Relaxed structures: R-3m Ge4As2Te7(0001) on I4/mmm Sr4P2O(101)

8 cells of Ge4As2Te7(0001) on 3 of Sr4P2O(101), with [41-50] along [1-3-1]; the film is strained by +0.5% and +0.3% in the plane and −0.1% along its normal. The learned potential PET-MAD placed the film on the substrate, for up to three pairs of terminations. DFT then relaxed up to 6 Å on each side of the interface, with the rest of the substrate held and the rest of the film rigid, and the same atoms of each slab alone.

The interface (16 As, 32 Ge, 15 O, 30 P, 60 Sr and 56 Te atoms), relaxed in r2SCAN+rVV10:
209
Lattice="-7.194 -8.3265 0 7.194 -8.3265 0 0 0 60.48" pbc="T T F"
Sr -2.403 -9.944 7.799
Sr 2.393 -9.944 7.799
Sr -0.005 -1.618 7.799
O -4.801 -9.344 7.951
O -0.005 -9.344 7.951
O 4.791 -9.344 7.951
Sr -4.802 -7.223 9.082
Sr -0.006 -7.223 9.082
Sr 4.79 -7.223 9.082
P -2.398 -12.559 9.7
P 2.398 -12.559 9.7
P 0 -4.233 9.7
Sr -4.796 -10.686 9.997
Sr 0 -10.686 9.997
Sr 4.796 -10.686 9.997
P -2.403 -8.358 10.717
P 2.393 -8.358 10.717
P -0.005 -0.031 10.717
Sr -0.002 -13.772 11.703
Sr -2.4 -5.445 11.703
Sr 2.396 -5.445 11.703
Sr -2.399 -11.054 12.421
Sr 2.397 -11.054 12.421
O -4.796 -11.044 12.421
O 0 -11.044 12.421
O 4.795 -11.044 12.421
Sr -0.001 -2.728 12.421
Sr -4.796 -8.455 13.21
Sr 0 -8.455 13.21
Sr 4.796 -8.455 13.21
P -4.796 -5.556 14.082
P 0 -5.556 14.082
P 4.796 -5.556 14.082
Sr 0 -11.819 14.703
Sr -2.398 -3.492 14.703
Sr 2.398 -3.492 14.703
P -2.398 -9.755 15.323
P 2.398 -9.755 15.323
P 0 -1.429 15.323
Sr 0 -15.182 16.195
Sr -2.398 -6.856 16.195
Sr 2.398 -6.856 16.195
Sr -2.398 -12.509 16.999
O 0 -12.509 16.999
Sr 2.398 -12.509 16.999
O -2.398 -4.183 16.999
Sr 0 -4.183 16.999
O 2.398 -4.183 16.999
Sr -4.796 -9.837 17.803
Sr 0 -9.837 17.803
Sr 4.796 -9.837 17.803
P -4.796 -6.937 18.675
P 0 -6.937 18.675
P 4.796 -6.937 18.675
Sr 0 -13.2 19.296
Sr -2.398 -4.874 19.296
Sr 2.398 -4.873 19.296
P -2.398 -11.136 19.916
P 2.398 -11.136 19.916
P 0 -2.81 19.916
Sr 0 -16.563 20.788
Sr -2.398 -8.237 20.788
Sr 2.398 -8.237 20.788
O 0 -13.891 21.592
Sr -4.796 -5.564 21.592
O -2.398 -5.564 21.592
Sr 0 -5.564 21.592
O 2.398 -5.564 21.592
Sr 4.796 -5.564 21.592
Sr 0 -11.218 22.396
Sr -2.398 -2.891 22.396
Sr 2.398 -2.891 22.396
P -4.796 -8.318 23.268
P 0 -8.318 23.268
P 4.796 -8.318 23.268
Sr 0 -14.581 23.888
Sr -2.398 -6.255 23.888
Sr 2.398 -6.255 23.888
P -2.396 -12.467 24.428
P 0.01 -4.134 24.406
P 2.404 -12.484 24.496
Sr 2.406 -9.532 25.337
Sr -2.412 -9.528 25.431
Sr 0.036 -1.208 25.433
Sr -4.786 -6.986 26.23
Sr 0.022 -7.006 26.151
Sr 4.798 -6.996 26.168
O 2.414 -6.918 26.239
O 0.002 -15.191 26.293
O -2.379 -6.888 26.27
Sr -0.116 -12.561 26.732
Sr -2.242 -4.24 26.713
Sr 2.395 -4.205 26.746
P -0.028 -9.638 27.736
P 4.876 -9.636 27.739
P -4.808 -9.616 27.776
P 0.051 -5.275 28.604
P -2.402 -13.614 28.686
P 2.424 -13.638 28.714
Sr 2.4 -7.181 28.716
Sr -0.142 -15.612 28.791
Sr -2.217 -7.26 28.78
Sr 2.436 -10.774 29.068
Sr -2.466 -10.83 29.433
Sr 0.057 -2.544 29.448
Te -4.701 -6.448 30.98
Te -1.381 -13.01 31.729
Te -1.314 -4.652 31.926
Te -4.804 -10.88 31.98
Te 5.882 -8.877 32.002
Te -1.373 -8.814 32.068
Te 2.256 -6.792 32.055
Te 2.193 -10.917 32.219
As -3.823 -4.861 33.082
As -3.894 -8.775 33.331
As 3.532 -4.742 33.29
As 3.298 -8.88 33.632
As -0.316 -6.928 33.64
As -0.225 -15.467 33.664
As -0.38 -11.297 33.748
As -0.329 -2.818 33.7
Te -6.086 -8.871 35.337
Te 4.745 -6.821 35.32
Te 1.092 -13.026 35.4
Te -2.5 -11.023 35.443
Te 4.678 -10.987 35.374
Te 1.071 -8.844 35.389
Te -2.508 -6.828 35.392
Te 1.094 -4.689 35.38
Ge -1.411 -13.157 37.067
Ge 2.186 -11.075 37.067
Ge -1.411 -8.993 37.067
Ge 5.783 -8.993 37.067
Ge -5.008 -6.912 37.067
Ge 2.186 -6.912 37.067
Ge -1.411 -4.83 37.067
Ge 2.186 -2.749 37.067
Te -0.084 -15.112 38.836
Te -0.084 -10.948 38.836
Te -3.681 -8.867 38.836
Te 3.513 -8.867 38.836
Te -0.084 -6.785 38.836
Te -3.681 -4.704 38.836
Te 3.513 -4.704 38.836
Te -0.084 -2.622 38.836
Ge 0.996 -13.156 40.568
Ge -2.601 -11.075 40.568
Ge 4.593 -11.075 40.568
Ge -6.198 -8.993 40.568
Ge 0.996 -8.993 40.568
Ge -2.601 -6.911 40.568
Ge 4.593 -6.911 40.568
Ge 0.996 -4.83 40.568
Te -1.282 -13.027 42.309
Te -4.879 -10.946 42.309
Te 2.315 -10.946 42.309
Te -1.282 -8.864 42.309
Te 5.912 -8.864 42.309
Te -4.879 -6.782 42.309
Te 2.315 -6.782 42.309
Te -1.282 -4.701 42.309
Ge -0.203 -15.245 44.091
Ge -0.203 -11.082 44.091
Ge -3.8 -9 44.091
Ge 3.394 -9 44.091
Ge -0.203 -6.918 44.091
Ge -3.8 -4.837 44.091
Ge 3.394 -4.837 44.091
Ge -0.203 -2.755 44.091
Te 1.108 -13.031 45.788
Te -2.489 -10.95 45.788
Te 4.705 -10.95 45.788
Te -6.086 -8.868 45.788
Te 1.108 -8.868 45.788
Te -2.489 -6.787 45.788
Te 4.705 -6.787 45.788
Te 1.108 -4.705 45.788
Ge -1.406 -13.175 47.604
Ge 2.191 -11.094 47.604
Ge -1.406 -9.012 47.604
Ge 5.788 -9.012 47.604
Ge -5.003 -6.93 47.604
Ge 2.191 -6.93 47.604
Ge -1.406 -4.849 47.604
Ge 2.191 -2.767 47.604
Te -0.112 -15.139 49.249
Te -0.112 -10.976 49.249
Te -3.709 -8.894 49.249
Te 3.485 -8.894 49.249
Te -0.112 -6.813 49.249
Te -3.709 -4.731 49.249
Te 3.485 -4.731 49.249
Te -0.112 -2.649 49.249
As 0.973 -13.226 51.106
As -2.623 -11.145 51.106
As 4.571 -11.145 51.106
As -6.22 -9.063 51.106
As 0.974 -9.063 51.106
As -2.623 -6.981 51.106
As 4.571 -6.982 51.106
As 0.973 -4.9 51.106
Te -1.314 -13.053 52.634
Te 2.283 -10.971 52.634
Te -1.313 -8.889 52.634
Te 5.88 -8.889 52.634
Te -4.91 -6.808 52.634
Te 2.283 -6.808 52.634
Te -1.314 -4.726 52.634
Te 2.283 -2.645 52.634

The strained slab of R-3m Ge4As2Te7(0001) alone (16 As, 32 Ge and 56 Te atoms), relaxed in r2SCAN+rVV10:
104
Lattice="-7.194 -8.3265 0 7.194 -8.3265 0 0 0 34.56" pbc="T T F"
Te -1.255 -13.01 6.965
Te -4.851 -10.927 6.967
Te 2.342 -10.928 6.966
Te -1.253 -8.846 6.965
Te 5.939 -8.845 6.965
Te -4.851 -6.764 6.965
Te 2.343 -6.765 6.965
Te -1.254 -4.682 6.966
As -0.206 -15.213 8.478
As -0.207 -11.05 8.477
As -3.803 -8.966 8.479
As 3.391 -8.969 8.479
As -0.205 -6.885 8.477
As -3.803 -4.805 8.479
As 3.39 -4.804 8.479
As -0.206 -2.721 8.478
Te 1.141 -13.011 10.338
Te -2.457 -10.93 10.338
Te 4.737 -10.93 10.338
Te -6.053 -8.848 10.338
Te 1.141 -8.848 10.337
Te -2.456 -6.766 10.338
Te 4.737 -6.767 10.337
Te 1.14 -4.685 10.338
Ge -1.375 -13.131 12.019
Ge 2.222 -11.049 12.019
Ge -1.375 -8.968 12.019
Ge 5.819 -8.968 12.019
Ge -4.972 -6.886 12.019
Ge 2.222 -6.886 12.019
Ge -1.375 -4.805 12.019
Ge 2.222 -2.723 12.019
Te -0.049 -15.086 13.788
Te -0.049 -10.923 13.788
Te -3.646 -8.841 13.788
Te 3.549 -8.841 13.788
Te -0.048 -6.76 13.788
Te -3.646 -4.678 13.788
Te 3.549 -4.678 13.788
Te -0.048 -2.596 13.788
Ge 1.031 -13.13 15.52
Ge -2.565 -11.049 15.52
Ge 4.629 -11.049 15.52
Ge -6.162 -8.967 15.52
Ge 1.032 -8.967 15.52
Ge -2.566 -6.886 15.52
Ge 4.628 -6.886 15.52
Ge 1.032 -4.804 15.52
Te -1.246 -13.002 17.262
Te -4.843 -10.92 17.262
Te 2.351 -10.92 17.262
Te -1.246 -8.838 17.262
Te 5.948 -8.838 17.262
Te -4.843 -6.757 17.262
Te 2.351 -6.757 17.262
Te -1.246 -4.675 17.262
Ge -0.167 -15.219 19.043
Ge -0.167 -11.056 19.043
Ge -3.764 -8.975 19.043
Ge 3.43 -8.975 19.043
Ge -0.167 -6.893 19.043
Ge -3.764 -4.811 19.043
Ge 3.43 -4.811 19.043
Ge -0.167 -2.73 19.043
Te 1.143 -13.006 20.74
Te -2.454 -10.924 20.74
Te 4.74 -10.924 20.74
Te -6.051 -8.842 20.74
Te 1.143 -8.842 20.74
Te -2.454 -6.761 20.74
Te 4.74 -6.761 20.74
Te 1.143 -4.679 20.74
Ge -1.37 -13.15 22.557
Ge 2.227 -11.068 22.557
Ge -1.37 -8.986 22.557
Ge 5.824 -8.986 22.557
Ge -4.967 -6.905 22.557
Ge 2.227 -6.905 22.557
Ge -1.37 -4.823 22.557
Ge 2.227 -2.741 22.557
Te -0.077 -15.114 24.201
Te -0.077 -10.95 24.201
Te -3.674 -8.869 24.201
Te 3.52 -8.869 24.201
Te -0.077 -6.787 24.201
Te -3.674 -4.705 24.201
Te 3.52 -4.705 24.201
Te -0.077 -2.624 24.201
As 1.009 -13.201 26.059
As -2.588 -11.119 26.059
As 4.606 -11.119 26.059
As -6.185 -9.037 26.059
As 1.009 -9.037 26.059
As -2.588 -6.956 26.059
As 4.606 -6.956 26.059
As 1.009 -4.874 26.059
Te -1.278 -13.027 27.587
Te -4.875 -10.945 27.587
Te 2.319 -10.945 27.587
Te -1.278 -8.864 27.587
Te 5.916 -8.864 27.587
Te -4.875 -6.782 27.587
Te 2.319 -6.782 27.587
Te -1.278 -4.701 27.587

The interface (16 As, 32 Ge, 15 O, 30 P, 60 Sr and 56 Te atoms), relaxed in r2SCAN+rVV10:
209
Lattice="-7.194 -8.3265 0 7.194 -8.3265 0 0 0 60.48" pbc="T T F"
Sr -4.81 -7.118 7.723
Sr -0.014 -7.118 7.723
Sr 4.782 -7.118 7.723
P -2.397 -12.734 8.409
P 2.399 -12.734 8.409
Sr -4.794 -10.847 8.352
Sr 0.002 -10.847 8.352
Sr 4.798 -10.847 8.352
P 0.001 -4.408 8.409
P -2.411 -8.417 9.169
P 2.385 -8.417 9.169
P -0.013 -0.091 9.169
Sr -0.004 -13.84 10.317
Sr -2.402 -5.514 10.317
Sr 2.394 -5.514 10.317
O -4.798 -11.063 10.841
O -0.001 -11.063 10.841
O 4.795 -11.063 10.841
Sr -2.399 -11.095 10.903
Sr 2.397 -11.095 10.903
Sr -0.001 -2.768 10.903
Sr -4.798 -8.538 11.663
Sr -0.002 -8.538 11.663
Sr 4.794 -8.538 11.663
P -4.796 -5.556 12.586
P 0 -5.556 12.586
P 4.796 -5.556 12.586
Sr 0 -11.819 13.206
Sr -2.398 -3.492 13.206
Sr 2.398 -3.492 13.206
P -2.398 -9.755 13.827
P 2.398 -9.755 13.827
P 0 -1.429 13.827
Sr 0 -15.182 14.699
Sr -2.398 -6.856 14.699
Sr 2.398 -6.856 14.699
Sr -2.398 -12.509 15.502
O 0 -12.509 15.502
Sr 2.398 -12.509 15.502
O -2.398 -4.183 15.502
Sr 0 -4.183 15.502
O 2.398 -4.183 15.502
Sr -4.796 -9.837 16.306
Sr 0 -9.837 16.306
Sr 4.796 -9.837 16.306
P -4.796 -6.937 17.178
P 0 -6.937 17.178
P 4.796 -6.937 17.178
Sr 0 -13.2 17.799
Sr -2.398 -4.874 17.799
Sr 2.398 -4.873 17.799
P -2.398 -11.136 18.419
P 2.398 -11.136 18.419
P 0 -2.81 18.419
Sr 0 -16.563 19.291
Sr -2.398 -8.237 19.291
Sr 2.398 -8.237 19.291
O 0 -13.891 20.095
Sr -4.796 -5.564 20.095
O -2.398 -5.564 20.095
Sr 0 -5.564 20.095
O 2.398 -5.564 20.095
Sr 4.796 -5.564 20.095
Sr 0 -11.218 20.899
Sr -2.398 -2.891 20.899
Sr 2.398 -2.891 20.899
P -4.796 -8.318 21.771
P 0 -8.318 21.771
P 4.796 -8.318 21.771
Sr 0 -14.581 22.392
Sr -2.398 -6.255 22.392
Sr 2.398 -6.255 22.392
P -2.398 -12.518 23.012
P 2.398 -12.518 23.012
P 0 -4.191 23.012
Sr -2.398 -9.618 23.884
Sr 2.398 -9.618 23.884
Sr 0 -1.292 23.884
O 0.005 -15.408 24.642
O -2.398 -7.091 24.647
O 2.393 -7.083 24.642
Sr -4.787 -7.006 24.671
Sr -0.009 -7.008 24.677
Sr 4.797 -7.03 24.692
Sr -0.01 -12.593 25.428
Sr 2.409 -4.271 25.418
Sr -2.399 -4.277 25.461
P -4.79 -9.701 26.363
P -0.011 -9.698 26.384
P 4.802 -9.699 26.387
Sr 0.07 -15.744 27.073
Sr -2.405 -7.474 27.094
Sr 2.337 -7.414 27.078
P -2.395 -13.813 27.309
P 2.421 -13.808 27.349
P -0.026 -5.48 27.349
Sr 0.035 -2.5 28.146
Sr -2.412 -10.866 28.178
Sr 2.376 -10.83 28.172
O -2.422 -8.704 29.149
O 2.388 -8.653 29.108
O 0.025 -0.324 29.119
Sr 4.805 -8.034 29.199
Sr -4.803 -7.995 29.509
Sr 0.001 -8.014 29.483
Te 1.03 -14.222 32.115
Te -2.54 -12.067 32.095
Te 0.998 -10.04 32.147
Te -2.416 -7.887 32.132
Te -2.577 -3.761 32.124
Te 1.068 -1.727 32.118
Te 1.043 -5.826 32.158
Te 4.569 -7.939 32.391
As -1.418 -10.156 33.63
As 2.188 -3.762 33.618
As 2.162 -12.338 33.661
As -5.109 -8.075 33.703
As 2.023 -7.972 33.672
As -1.505 -14.304 33.801
As -1.475 -6.006 33.753
As -1.584 -1.913 33.802
Te -0.165 -16.259 35.51
Te -0.158 -12.097 35.519
Te 3.406 -10.051 35.533
Te -3.775 -10.025 35.514
Te -0.214 -7.917 35.536
Te -3.777 -5.87 35.492
Te 3.426 -5.868 35.533
Te -0.148 -3.759 35.538
Ge 0.919 -14.299 37.225
Ge -2.678 -12.218 37.225
Ge 0.919 -10.136 37.225
Ge -2.678 -8.054 37.225
Ge 4.516 -8.054 37.225
Ge 0.919 -5.973 37.225
Ge -2.678 -3.891 37.225
Ge 0.919 -1.81 37.225
Te -1.351 -14.173 38.994
Te 2.246 -12.091 38.994
Te -1.351 -10.009 38.994
Te -4.948 -7.928 38.994
Te 2.246 -7.928 38.994
Te -1.351 -5.846 38.994
Te 2.246 -3.765 38.994
Te -1.351 -1.683 38.994
Ge -0.271 -12.217 40.726
Ge -3.868 -10.136 40.726
Ge 3.326 -10.136 40.726
Ge -0.271 -8.054 40.726
Ge 6.923 -8.054 40.726
Ge -3.868 -5.972 40.726
Ge 3.326 -5.972 40.726
Ge -0.271 -3.891 40.726
Te 1.048 -14.17 42.467
Te -2.549 -12.088 42.467
Te 1.048 -10.007 42.467
Te -2.549 -7.925 42.467
Te 4.645 -7.925 42.467
Te 1.048 -5.843 42.467
Te -2.549 -3.762 42.467
Te 1.048 -1.68 42.467
Ge -1.47 -14.306 44.249
Ge 2.127 -12.224 44.249
Ge -1.47 -10.143 44.249
Ge -5.067 -8.061 44.249
Ge 2.127 -8.061 44.249
Ge -1.47 -5.979 44.249
Ge 2.127 -3.898 44.249
Ge -1.47 -1.816 44.249
Te -0.159 -16.256 45.945
Te -0.159 -12.092 45.945
Te -3.756 -10.011 45.945
Te 3.438 -10.011 45.945
Te -0.159 -7.929 45.945
Te -3.756 -5.848 45.945
Te 3.438 -5.848 45.945
Te -0.159 -3.766 45.945
Ge 0.925 -14.318 47.762
Ge -2.673 -12.236 47.762
Ge 0.925 -10.155 47.762
Ge -2.673 -8.073 47.762
Ge 4.521 -8.073 47.762
Ge 0.924 -5.991 47.762
Ge -2.672 -3.91 47.762
Ge 0.924 -1.828 47.762
Te -1.379 -14.2 49.407
Te 2.218 -12.118 49.407
Te -1.379 -10.037 49.407
Te -4.976 -7.955 49.407
Te 2.218 -7.955 49.407
Te -1.379 -5.874 49.407
Te 2.218 -3.792 49.407
Te -1.379 -1.71 49.407
As -0.293 -12.287 51.264
As -3.89 -10.206 51.264
As 3.304 -10.206 51.264
As -0.293 -8.124 51.264
As 6.901 -8.124 51.264
As -3.89 -6.043 51.264
As 3.304 -6.043 51.264
As -0.293 -3.961 51.264
Te 1.017 -14.195 52.792
Te -2.58 -12.114 52.792
Te 1.016 -10.032 52.792
Te -2.58 -7.95 52.792
Te 4.614 -7.951 52.792
Te 1.016 -5.869 52.792
Te -2.58 -3.787 52.792
Te 1.016 -1.706 52.792
